Relaxed structures: F-43m CdTe(110) on P21/c LaVO4(001)

3 cells of CdTe(110) on 2 of LaVO4(001), with [001] along [100]; the film is strained by +4.8% and +2.8% in the plane and −2.9% along its normal. The learned potential PET-MAD placed the film on the substrate, for up to three pairs of terminations. DFT then relaxed up to 6 Å on each side of the interface, with the rest of the substrate held and the rest of the film rigid, and the same atoms of each slab alone.

The strained slab of F-43m CdTe(110) alone (30 Cd and 30 Te atoms), relaxed in r2SCAN+rVV10:
60
Lattice="6.707 0 0 0 14.5158 0 0 0 33.6" pbc="T T F"
Te 1.824 3.807 6.592
Te 1.826 8.643 6.593
Te 1.823 13.485 6.591
Cd 3.052 1.39 7.337
Cd 3.051 6.225 7.339
Cd 3.047 11.067 7.341
Cd 0.207 3.801 8.896
Cd 0.208 8.639 8.896
Cd 0.207 13.478 8.895
Te 5.33 1.381 8.971
Te 5.332 6.22 8.971
Te 5.33 11.057 8.972
Cd 3.535 1.371 11.195
Te 1.945 3.79 11.194
Cd 3.535 6.21 11.195
Te 1.945 8.629 11.194
Cd 3.535 11.048 11.195
Te 1.945 13.467 11.194
Te 5.298 1.371 13.435
Cd 0.181 3.791 13.437
Te 5.298 6.209 13.435
Cd 0.181 8.629 13.437
Te 5.298 11.048 13.435
Cd 0.181 13.468 13.437
Cd 3.535 1.371 15.678
Te 1.945 3.79 15.676
Cd 3.535 6.21 15.678
Te 1.945 8.629 15.676
Cd 3.535 11.048 15.678
Te 1.945 13.467 15.676
Te 5.298 1.371 17.917
Cd 0.181 3.791 17.919
Te 5.298 6.209 17.917
Cd 0.181 8.629 17.919
Te 5.298 11.048 17.917
Cd 0.181 13.468 17.919
Cd 3.535 1.371 20.159
Te 1.945 3.79 20.158
Cd 3.535 6.21 20.159
Te 1.945 8.629 20.158
Cd 3.535 11.048 20.159
Te 1.945 13.467 20.158
Te 5.298 1.371 22.399
Cd 0.181 3.791 22.4
Te 5.298 6.209 22.399
Cd 0.181 8.629 22.4
Te 5.298 11.048 22.399
Cd 0.181 13.468 22.4
Te 1.975 3.804 24.63
Te 1.975 8.642 24.63
Te 1.975 13.481 24.63
Cd 3.558 1.386 24.703
Cd 3.558 6.224 24.703
Cd 3.558 11.063 24.703
Cd 6.398 3.81 26.256
Cd 6.398 8.648 26.256
Cd 6.398 13.487 26.256
Te 5.177 1.388 27.009
Te 5.177 6.227 27.009
Te 5.177 11.066 27.009
